Relaxed structures: P63/mmc Ti3Al(0001) on P63/mmc TaS2(0001)

1 cell of Ti3Al(0001) on 3 of TaS2(0001), with [2-1-10] along [1-100]; the film is strained by +0.2% and +0.2% in the plane and +0.0% along its normal. The learned potential PET-MAD placed the film on the substrate, for up to three pairs of terminations. DFT then relaxed up to 6 Å on each side of the interface, with the rest of the substrate held and the rest of the film rigid, and the same atoms of each slab alone.

The strained slab of P63/mmc Ti3Al(0001) alone (5 Al and 15 Ti atoms), relaxed in r2SCAN+rVV10:
20
Lattice="0 5.7538 0 -4.9829 -2.8769 0 0 0 22.4" pbc="T T F"
Al -3.308 -1.907 6.546
Ti -0.842 2.364 6.647
Ti -0.844 -0.423 6.656
Ti -3.255 0.969 6.657
Ti -4.121 -0.49 8.86
Al -1.645 0.973 8.909
Ti -4.124 2.433 8.861
Ti -1.674 3.85 8.86
Al -3.308 -1.906 11.198
Ti -0.835 -0.438 11.199
Ti -3.272 0.973 11.199
Ti -0.831 2.379 11.199
Ti -4.123 -0.489 13.537
Al -1.646 0.97 13.481
Ti -4.124 2.429 13.538
Ti -1.669 3.845 13.539
Ti -0.872 -0.38 15.762
Ti -3.213 0.969 15.757
Ti -0.873 2.317 15.761
Al -3.312 -1.909 15.863
